Relaxed structures: MgAg2SiS4

Films of MgAg2SiS4 with (100) faces were cut to different thicknesses. Each has the bulk's composition, and bare surfaces. Indices refer to the conventional cell of the ordered crystal (I-42m). The in-plane lattice was held at the bulk's, and all atoms relaxed.

MgAg2SiS4 (I-42m), relaxed in HSE06:
{"group": "I-42m", "cell": {"a": 5.479, "c": 11.658}, "sites": [["Ag", "4d", 0, 0.5, 0.25], ["Mg", "2a", 0, 0, 0], ["S", "8i", 0.2233, 0.2233, 0.3924], ["Si", "2b", 0, 0, 0.5]]}

MgAg2SiS4 (I-42m), relaxed in r2SCAN+D3(BJ):
{"group": "I-42m", "cell": {"a": 5.436, "c": 11.539}, "sites": [["Ag", "4d", 0, 0.5, 0.25], ["Mg", "2a", 0, 0, 0], ["S", "8i", 0.2243, 0.2243, 0.3913], ["Si", "2b", 0, 0, 0.5]]}

The (100) surface of MgAg2SiS4 (I-42m), 5.5 Å film, relaxed in HSE06:
16
Lattice="5.4794 0 0 0 11.6576 0 0 0 18.1955" pbc="T T F"
S 3.743 1.378 6.502
S 1.736 10.28 6.502
Mg 0 0 7.263
Si 2.74 0 7.768
Ag 5.008 2.693 8.315
Ag 0.472 8.965 8.315
S 1.39 1.004 9.088
S 4.129 4.824 9.108
S 1.35 6.833 9.108
S 4.09 10.653 9.088
Ag 2.268 3.136 9.881
Ag 3.212 8.521 9.881
Si 0 5.829 10.428
Mg 2.74 5.829 10.933
S 1.003 4.451 11.694
S 4.476 7.207 11.694

The (100) surface of MgAg2SiS4 (I-42m), 5.5 Å film, relaxed in PBEsol:
16
Lattice="5.4805 0 0 0 11.2431 0 0 0 18.1955" pbc="T T F"
S 3.725 1.405 6.532
S 1.756 9.838 6.532
Mg 0 0 7.222
Si 2.74 0 7.793
Ag 5.041 2.546 8.414
Ag 0.44 8.697 8.414
S 4.113 4.663 9.043
S 1.367 6.58 9.043
S 1.373 0.958 9.152
S 4.107 10.285 9.152
Ag 2.301 3.075 9.782
Ag 3.18 8.168 9.782
Si 0 5.622 10.403
Mg 2.74 5.622 10.973
S 0.985 4.217 11.663
S 4.496 7.027 11.663

The (100) surface of MgAg2SiS4 (I-42m), 5.5 Å film, relaxed in r2SCAN:
16
Lattice="5.4675 0 0 0 11.608 0 0 0 18.1955" pbc="T T F"
S 3.731 1.392 6.554
S 1.736 10.216 6.554
Mg 0 0 7.298
Si 2.734 0 7.807
Ag 5.036 2.655 8.421
Ag 0.432 8.953 8.421
S 4.121 4.818 9.039
S 1.347 6.79 9.039
S 1.387 0.986 9.156
S 4.08 10.622 9.156
Ag 2.302 3.149 9.775
Ag 3.166 8.459 9.775
Si 0 5.804 10.388
Mg 2.734 5.804 10.897
S 0.998 4.412 11.641
S 4.47 7.196 11.641

The (100) surface of MgAg2SiS4 (I-42m), 5.5 Å film, relaxed in r2SCAN+D3(BJ):
16
Lattice="5.4358 0 0 0 11.5372 0 0 0 18.1955" pbc="T T F"
S 3.701 1.397 6.563
S 1.735 10.14 6.563
Mg 0 0 7.294
Si 2.718 0 7.821
Ag 5.028 2.642 8.428
Ag 0.408 8.895 8.428
S 4.09 4.798 9.018
S 1.345 6.739 9.018
S 1.373 0.97 9.178
S 4.063 10.567 9.178
Ag 2.31 3.126 9.767
Ag 3.126 8.411 9.767
Si 0 5.769 10.375
Mg 2.718 5.769 10.902
S 0.983 4.371 11.633
S 4.453 7.166 11.633

The (100) surface of MgAg2SiS4 (I-42m), 8.2 Å film, relaxed in HSE06:
24
Lattice="5.4794 0 0 0 11.6576 0 0 0 20.9357" pbc="T T F"
S 3.416 1.532 6.203
S 2.064 10.126 6.203
Ag 5.396 1.788 7.373
Ag 0.084 9.869 7.373
Si 2.74 0 7.458
Mg 2.74 5.829 8.452
S 1.542 1.161 8.948
S 3.937 10.497 8.948
S 4.429 4.459 9.204
S 1.05 7.198 9.204
Mg 0 0 10.468
Ag 2.74 2.804 10.468
Si 0 5.829 10.468
Ag 2.74 8.854 10.468
S 1.05 4.459 11.732
S 4.429 7.198 11.732
S 3.937 1.161 11.987
S 1.542 10.497 11.987
Mg 2.74 5.829 12.484
Si 2.74 0 13.478
Ag 0.084 1.788 13.562
Ag 5.396 9.869 13.562
S 2.064 1.532 14.733
S 3.416 10.126 14.733

The (100) surface of MgAg2SiS4 (I-42m), 8.2 Å film, relaxed in PBEsol:
24
Lattice="5.4805 0 0 0 11.2431 0 0 0 20.9357" pbc="T T F"
S 3.476 1.511 6.253
S 2.005 9.732 6.253
Si 2.74 0 7.509
Ag 5.325 1.715 7.584
Ag 0.155 9.528 7.584
Mg 2.74 5.622 8.511
S 1.585 1.203 9.019
S 3.896 10.04 9.019
S 4.474 4.228 9.162
S 1.006 7.015 9.162
Mg 0 0 10.468
Ag 2.74 2.908 10.468
Si 0 5.622 10.468
Ag 2.74 8.335 10.468
S 1.006 4.228 11.774
S 4.474 7.015 11.774
S 3.896 1.203 11.916
S 1.585 10.04 11.916
Mg 2.74 5.622 12.425
Si 2.74 0 13.427
Ag 0.155 1.715 13.352
Ag 5.325 9.528 13.352
S 2.005 1.511 14.682
S 3.476 9.732 14.682

The (100) surface of MgAg2SiS4 (I-42m), 8.2 Å film, relaxed in r2SCAN:
24
Lattice="5.4675 0 0 0 11.608 0 0 0 20.9357" pbc="T T F"
S 3.425 1.528 6.205
S 2.042 10.08 6.205
Si 2.734 0 7.46
Ag 5.337 1.781 7.475
Ag 0.131 9.827 7.475
Mg 2.734 5.804 8.423
S 1.556 1.176 8.974
S 3.911 10.432 8.974
S 4.426 4.429 9.19
S 1.041 7.179 9.19
Mg 0 0 10.468
Ag 2.734 2.855 10.468
Si 0 5.804 10.468
Ag 2.734 8.753 10.468
S 1.041 4.429 11.746
S 4.426 7.179 11.746
S 3.911 1.176 11.961
S 1.556 10.432 11.961
Mg 2.734 5.804 12.512
Si 2.734 0 13.476
Ag 0.131 1.781 13.461
Ag 5.337 9.827 13.461
S 2.042 1.528 14.73
S 3.425 10.08 14.73

The (100) surface of MgAg2SiS4 (I-42m), 8.2 Å film, relaxed in r2SCAN+D3(BJ):
24
Lattice="5.4358 0 0 0 11.5372 0 0 0 20.9357" pbc="T T F"
S 3.397 1.534 6.219
S 2.039 10.003 6.219
Si 2.718 0 7.472
Ag 5.292 1.803 7.51
Ag 0.144 9.735 7.51
Mg 2.718 5.769 8.405
S 1.549 1.176 8.988
S 3.887 10.362 8.988
S 4.406 4.394 9.181
S 1.03 7.143 9.181
Mg 0 0 10.468
Ag 2.718 2.859 10.468
Si 0 5.769 10.468
Ag 2.718 8.678 10.468
S 1.03 4.394 11.755
S 4.406 7.143 11.755
S 3.887 1.176 11.948
S 1.549 10.362 11.948
Mg 2.718 5.769 12.531
Ag 0.144 1.803 13.425
Ag 5.292 9.735 13.425
Si 2.718 0 13.464
S 2.039 1.534 14.716
S 3.397 10.003 14.716

The (100) surface of MgAg2SiS4 (I-42m), 11.0 Å film, relaxed in HSE06:
32
Lattice="5.4794 0 0 0 11.6576 0 0 0 23.676" pbc="T T F"
S 3.498 1.496 6.23
S 1.982 10.162 6.23
Si 2.74 0 7.433
Ag 5.406 1.933 7.486
Ag 0.074 9.724 7.486
S 1.579 1.15 8.992
S 3.9 10.508 8.992
S 4.533 4.498 9.088
S 0.946 7.159 9.088
Mg 2.74 5.829 9.783
Ag 3.213 2.644 10.066
Ag 2.266 9.014 10.066
Mg 0 0 10.385
Si 0 5.829 10.444
S 1.385 4.618 11.547
S 4.095 7.039 11.547
S 4.124 1.211 12.129
S 1.355 10.447 12.129
Si 2.74 0 13.232
Mg 2.74 5.829 13.291
Ag 0.474 3.185 13.61
Ag 5.006 8.473 13.61
Mg 0 0 13.893
S 1.793 1.33 14.588
S 3.686 10.327 14.588
S 4.319 4.679 14.684
S 1.16 6.979 14.684
Ag 2.666 3.895 16.19
Si 0 5.829 16.243
Ag 2.813 7.762 16.19
S 0.758 4.333 17.446
S 4.721 7.325 17.446

The (100) surface of MgAg2SiS4 (I-42m), 11.0 Å film, relaxed in PBEsol:
32
Lattice="5.4805 0 0 0 11.2431 0 0 0 23.676" pbc="T T F"
S 3.59 1.453 6.302
S 1.89 9.79 6.302
Si 2.74 0 7.502
Ag 5.302 1.883 7.784
Ag 0.178 9.36 7.784
S 4.551 4.27 9.042
S 0.93 6.974 9.042
S 1.623 1.172 9.085
S 3.858 10.072 9.085
Mg 2.74 5.622 9.688
Ag 3.235 2.584 10.24
Ag 2.246 8.659 10.24
Mg 0 0 10.415
Si 0 5.622 10.404
S 1.407 4.396 11.499
S 4.074 6.847 11.499
S 4.147 1.225 12.177
S 1.333 10.018 12.177
Si 2.74 0 13.272
Mg 2.74 5.622 13.261
Ag 0.494 3.037 13.436
Ag 4.986 8.206 13.436
Mg 0 0 13.988
S 1.81 1.352 14.634
S 4.363 4.45 14.591
S 1.118 6.793 14.591
S 3.67 9.891 14.634
Ag 2.562 3.739 15.892
Ag 2.919 7.504 15.892
Si 0 5.622 16.173
S 0.85 4.169 17.374
S 4.63 7.074 17.374

The (100) surface of MgAg2SiS4 (I-42m), 11.0 Å film, relaxed in r2SCAN:
32
Lattice="5.4675 0 0 0 11.608 0 0 0 23.676" pbc="T T F"
S 3.526 1.48 6.315
S 1.941 10.128 6.315
Si 2.734 0 7.514
Ag 5.33 1.937 7.71
Ag 0.137 9.671 7.71
S 4.525 4.468 9.021
S 0.943 7.14 9.021
S 1.596 1.157 9.102
S 3.871 10.451 9.102
Mg 2.734 5.804 9.719
Ag 3.323 2.604 10.101
Ag 2.145 9.004 10.101
Si 0 5.804 10.381
Mg 0 0 10.473
S 1.386 4.574 11.472
S 4.081 7.034 11.472
S 4.12 1.23 12.204
S 1.348 10.378 12.204
Mg 2.734 5.804 13.203
Si 2.734 0 13.295
Ag 0.589 3.2 13.575
Ag 4.879 8.408 13.575
Mg 0 0 13.957
S 4.33 4.647 14.574
S 1.138 6.961 14.574
S 1.791 1.336 14.655
S 3.677 10.272 14.655
Ag 2.596 3.867 15.966
Ag 2.871 7.741 15.966
Si 0 5.804 16.162
S 0.793 4.324 17.361
S 4.675 7.284 17.361

The (100) surface of MgAg2SiS4 (I-42m), 11.0 Å film, relaxed in r2SCAN+D3(BJ):
32
Lattice="5.4358 0 0 0 11.5372 0 0 0 23.676" pbc="T T F"
S 3.512 1.474 6.376
S 1.924 10.063 6.376
Si 2.718 0 7.579
Ag 5.302 1.949 7.783
Ag 0.134 9.588 7.783
S 4.502 4.422 9.002
S 0.934 7.115 9.002
S 1.596 1.161 9.169
S 3.839 10.376 9.169
Mg 2.718 5.769 9.669
Ag 3.307 2.614 10.191
Ag 2.129 8.923 10.191
Si 0 5.769 10.352
Mg 0 0 10.513
S 1.387 4.537 11.437
S 4.048 7 11.437
S 4.105 1.232 12.239
S 1.331 10.306 12.239
Mg 2.718 5.769 13.163
Si 2.718 0 13.324
Ag 0.589 3.155 13.485
Ag 4.847 8.382 13.485
Mg 0 0 14.007
S 4.314 4.607 14.507
S 1.121 6.93 14.507
S 1.784 1.347 14.674
S 3.652 10.191 14.674
Ag 2.584 3.82 15.893
Ag 2.852 7.718 15.893
Si 0 5.769 16.097
S 0.794 4.294 17.3
S 4.642 7.243 17.3

The (100) surface of MgAg2SiS4 (I-42m), 13.7 Å film, relaxed in HSE06:
40
Lattice="5.4794 0 0 0 11.6576 0 0 0 26.4162" pbc="T T F"
S 3.405 1.551 6.19
S 2.074 10.106 6.19
Ag 5.396 1.872 7.345
Ag 0.083 9.786 7.345
Si 2.74 0 7.391
S 1.504 1.099 8.919
S 3.976 10.558 8.919
S 4.525 4.51 9.104
S 0.954 7.147 9.104
Mg 2.74 5.829 9.805
Ag 3.176 2.6 9.901
Ag 2.304 9.057 9.901
Mg 0 0 10.487
Si 0 5.829 10.455
S 1.339 4.609 11.61
S 4.14 7.049 11.61
S 3.954 1.281 11.998
S 1.525 10.377 11.998
Si 2.74 0 13.208
Ag 0 2.913 13.208
Mg 2.74 5.829 13.208
Ag 0 8.745 13.208
S 1.525 1.281 14.418
S 3.954 10.377 14.418
S 4.14 4.609 14.807
S 1.339 7.049 14.807
Mg 0 0 15.93
Si 0 5.829 15.961
Ag 2.304 2.6 16.516
Ag 3.176 9.057 16.516
Mg 2.74 5.829 16.612
S 0.954 4.51 17.312
S 4.525 7.147 17.312
S 3.976 1.099 17.497
S 1.504 10.558 17.497
Si 2.74 0 19.025
Ag 0.083 1.872 19.071
Ag 5.396 9.786 19.071
S 2.074 1.551 20.226
S 3.405 10.106 20.226

The (100) surface of MgAg2SiS4 (I-42m), 13.7 Å film, relaxed in PBEsol:
40
Lattice="5.4805 0 0 0 11.2431 0 0 0 26.4162" pbc="T T F"
S 3.476 1.521 6.228
S 2.004 9.722 6.228
Si 2.74 0 7.434
Ag 5.285 1.795 7.612
Ag 0.195 9.449 7.612
S 1.551 1.139 8.993
S 3.93 10.104 8.993
S 4.547 4.256 9.089
S 0.934 6.987 9.089
Mg 2.74 5.622 9.691
Ag 3.007 2.672 10.191
Ag 2.473 8.571 10.191
Si 0 5.622 10.424
Mg 0 0 10.473
S 1.343 4.39 11.608
S 4.137 6.853 11.608
S 3.983 1.282 12.02
S 1.498 9.961 12.02
Si 2.74 0 13.208
Ag 0 2.889 13.208
Mg 2.74 5.622 13.208
Ag 0 8.354 13.208
S 1.498 1.282 14.396
S 3.983 9.961 14.396
S 4.137 4.39 14.808
S 1.343 6.853 14.808
Mg 0 0 15.943
Si 0 5.622 15.992
Ag 2.473 2.672 16.225
Ag 3.007 8.571 16.225
Mg 2.74 5.622 16.725
S 0.934 4.256 17.327
S 4.547 6.987 17.327
S 3.93 1.139 17.423
S 1.551 10.104 17.423
Ag 0.195 1.795 18.805
Ag 5.285 9.449 18.805
Si 2.74 0 18.983
S 2.004 1.521 20.188
S 3.476 9.722 20.188

The (100) surface of MgAg2SiS4 (I-42m), 13.7 Å film, relaxed in r2SCAN:
40
Lattice="5.4675 0 0 0 11.608 0 0 0 26.4162" pbc="T T F"
S 3.412 1.55 6.217
S 2.055 10.058 6.217
Si 2.734 0 7.413
Ag 5.302 1.873 7.524
Ag 0.165 9.735 7.524
S 1.512 1.1 8.976
S 3.955 10.508 8.976
S 4.521 4.495 9.069
S 0.946 7.113 9.069
Mg 2.734 5.804 9.804
Ag 3.252 2.568 9.872
Ag 2.215 9.04 9.872
Si 0 5.804 10.441
Mg 0 0 10.536
S 1.338 4.578 11.601
S 4.129 7.03 11.601
S 3.948 1.3 12.014
S 1.519 10.308 12.014
Si 2.734 0 13.208
Ag 0 2.947 13.208
Mg 2.734 5.804 13.208
Ag 0 8.661 13.208
S 1.519 1.3 14.402
S 3.948 10.308 14.402
S 4.129 4.578 14.815
S 1.338 7.03 14.815
Mg 0 0 15.88
Si 0 5.804 15.975
Ag 2.215 2.568 16.544
Ag 3.252 9.04 16.544
Mg 2.734 5.804 16.613
S 0.946 4.495 17.347
S 4.521 7.113 17.347
S 3.955 1.1 17.44
S 1.512 10.508 17.44
Ag 0.165 1.873 18.892
Ag 5.302 9.735 18.892
Si 2.734 0 19.003
S 2.055 1.55 20.199
S 3.412 10.058 20.199

The (100) surface of MgAg2SiS4 (I-42m), 13.7 Å film, relaxed in r2SCAN+D3(BJ):
40
Lattice="5.4358 0 0 0 11.5372 0 0 0 26.4162" pbc="T T F"
S 3.39 1.551 6.258
S 2.046 9.987 6.258
Si 2.718 0 7.455
Ag 5.265 1.89 7.581
Ag 0.171 9.647 7.581
S 1.505 1.102 9.019
S 3.931 10.435 9.019
S 4.501 4.451 9.07
S 0.934 7.086 9.07
Mg 2.718 5.769 9.783
Ag 3.199 2.587 9.958
Ag 2.237 8.95 9.958
Si 0 5.769 10.438
Mg 0 0 10.559
S 1.337 4.544 11.6
S 4.099 6.993 11.6
S 3.936 1.301 12.033
S 1.5 10.236 12.033
Si 2.718 0 13.208
Ag 0 2.965 13.208
Mg 2.718 5.769 13.208
Ag 0 8.572 13.208
S 1.5 1.301 14.383
S 3.936 10.236 14.383
S 4.099 4.544 14.816
S 1.337 6.993 14.816
Mg 0 0 15.857
Si 0 5.769 15.978
Ag 2.237 2.587 16.458
Ag 3.199 8.95 16.458
Mg 2.718 5.769 16.634
S 0.934 4.451 17.346
S 4.501 7.086 17.346
S 3.931 1.102 17.397
S 1.505 10.435 17.397
Ag 0.171 1.89 18.835
Ag 5.265 9.647 18.835
Si 2.718 0 18.961
S 2.046 1.551 20.158
S 3.39 9.987 20.158
